Relaxed crystal structures

La6UO12 (R-3), relaxed in r2SCAN+rVV10:
{"group": "R-3", "cell": {"a": 10.447, "c": 9.956}, "sites": [["La", "18f", 0.044, 0.2535, 0.6467], ["U", "3a", 0, 0, 0], ["O", "18f", 0.0354, 0.2254, 0.4025], ["O", "18f", 0.0415, 0.19, 0.8934]]}
